Relaxed structures: Ni3In2Ge

Biaxial strain was applied to Ni3In2Ge in the (11-20) plane. Positive strain is tensile. Indices refer to the conventional cell of the ordered crystal (P6/mmm). The atoms and the rest of the lattice relaxed, so that the only stress is the imposed one.

Ni3In2Ge (P6/mmm), relaxed in PBEsol:
{"group": "P6/mmm", "cell": {"a": 4.965, "c": 4.448}, "sites": [["Ge", "1a", 0, 0, 0], ["In", "2d", "1/3", "2/3", 0.5], ["Ni", "3f", 0, 0.5, 0]]}

Ni3In2Ge (P6/mmm), -0.8% biaxial strain in the (11-20) plane, relaxed in PBEsol:
{"group": "Cmmm", "cell": {"a": 5.003, "b": 8.531, "c": 4.412}, "sites": [["Ge", "2a", 0, 0, 0], ["In", "4j", 0, 0.3319, 0.5], ["Ni", "2b", 0, 0.5, 0], ["Ni", "4e", 0.25, 0.25, 0]]}

Ni3In2Ge (P6/mmm), -0.8% biaxial strain in the (11-20) plane, relaxed in r2SCAN:
{"group": "Cmmm", "cell": {"a": 5.022, "b": 8.563, "c": 4.439}, "sites": [["Ge", "2a", 0, 0, 0], ["In", "4j", 0, 0.3319, 0.5], ["Ni", "2b", 0, 0.5, 0], ["Ni", "4e", 0.25, 0.25, 0]]}

Ni3In2Ge (P6/mmm), -0.8% biaxial strain in the (11-20) plane, relaxed in HSE06:
{"group": "Cmmm", "cell": {"a": 5.033, "b": 8.566, "c": 4.426}, "sites": [["Ge", "2a", 0, 0, 0], ["In", "4j", 0, 0.3317, 0.5], ["Ni", "2b", 0, 0.5, 0], ["Ni", "4e", 0.25, 0.25, 0]]}

Ni3In2Ge (P6/mmm), -1.6% biaxial strain in the (11-20) plane, relaxed in PBEsol:
{"group": "Cmmm", "cell": {"a": 5.045, "b": 8.462, "c": 4.377}, "sites": [["Ge", "2a", 0, 0, 0], ["In", "4j", 0, 0.3303, 0.5], ["Ni", "2b", 0, 0.5, 0], ["Ni", "4e", 0.25, 0.25, 0]]}

Ni3In2Ge (P6/mmm), -1.6% biaxial strain in the (11-20) plane, relaxed in r2SCAN:
{"group": "Cmmm", "cell": {"a": 5.064, "b": 8.494, "c": 4.403}, "sites": [["Ge", "2a", 0, 0, 0], ["In", "4j", 0, 0.3303, 0.5], ["Ni", "2b", 0, 0.5, 0], ["Ni", "4e", 0.25, 0.25, 0]]}

Ni3In2Ge (P6/mmm), -1.6% biaxial strain in the (11-20) plane, relaxed in HSE06:
{"group": "Cmmm", "cell": {"a": 5.085, "b": 8.497, "c": 4.39}, "sites": [["Ge", "2a", 0, 0, 0], ["In", "4j", 0, 0.3301, 0.5], ["Ni", "2b", 0, 0.5, 0], ["Ni", "4e", 0.25, 0.25, 0]]}

Ni3In2Ge (P6/mmm), -2.4% biaxial strain in the (11-20) plane, relaxed in PBEsol:
{"group": "Cmmm", "cell": {"a": 5.093, "b": 8.394, "c": 4.341}, "sites": [["Ge", "2a", 0, 0, 0], ["In", "4j", 0, 0.3286, 0.5], ["Ni", "2b", 0, 0.5, 0], ["Ni", "4e", 0.25, 0.25, 0]]}

Ni3In2Ge (P6/mmm), -2.4% biaxial strain in the (11-20) plane, relaxed in r2SCAN:
{"group": "Cmmm", "cell": {"a": 5.112, "b": 8.425, "c": 4.367}, "sites": [["Ge", "2a", 0, 0, 0], ["In", "4j", 0, 0.3286, 0.5], ["Ni", "2b", 0, 0.5, 0], ["Ni", "4e", 0.25, 0.25, 0]]}

Ni3In2Ge (P6/mmm), -2.4% biaxial strain in the (11-20) plane, relaxed in HSE06:
{"group": "Cmmm", "cell": {"a": 5.138, "b": 8.428, "c": 4.355}, "sites": [["Ge", "2a", 0, 0, 0], ["In", "4j", 0, 0.3285, 0.5], ["Ni", "2b", 0, 0.5, 0], ["Ni", "4e", 0.25, 0.25, 0]]}

Ni3In2Ge (P6/mmm), -2.4% biaxial strain in the (11-20) plane, other dimensions held, relaxed in PBEsol:
{"group": "Cmmm", "cell": {"a": 4.965, "b": 8.394, "c": 4.341}, "sites": [["Ge", "2a", 0, 0, 0], ["In", "4j", 0, 0.331, 0.5], ["Ni", "2b", 0, 0.5, 0], ["Ni", "4e", 0.25, 0.25, 0]]}

Ni3In2Ge (P6/mmm), -2.4% biaxial strain in the (11-20) plane, other dimensions held, relaxed in r2SCAN:
{"group": "Cmmm", "cell": {"a": 4.984, "b": 8.425, "c": 4.367}, "sites": [["Ge", "2a", 0, 0, 0], ["In", "4j", 0, 0.331, 0.5], ["Ni", "2b", 0, 0.5, 0], ["Ni", "4e", 0.25, 0.25, 0]]}

Ni3In2Ge (P6/mmm), -2.4% biaxial strain in the (11-20) plane, other dimensions held, relaxed in HSE06:
{"group": "Cmmm", "cell": {"a": 4.986, "b": 8.428, "c": 4.355}, "sites": [["Ge", "2a", 0, 0, 0], ["In", "4j", 0, 0.331, 0.5], ["Ni", "2b", 0, 0.5, 0], ["Ni", "4e", 0.25, 0.25, 0]]}
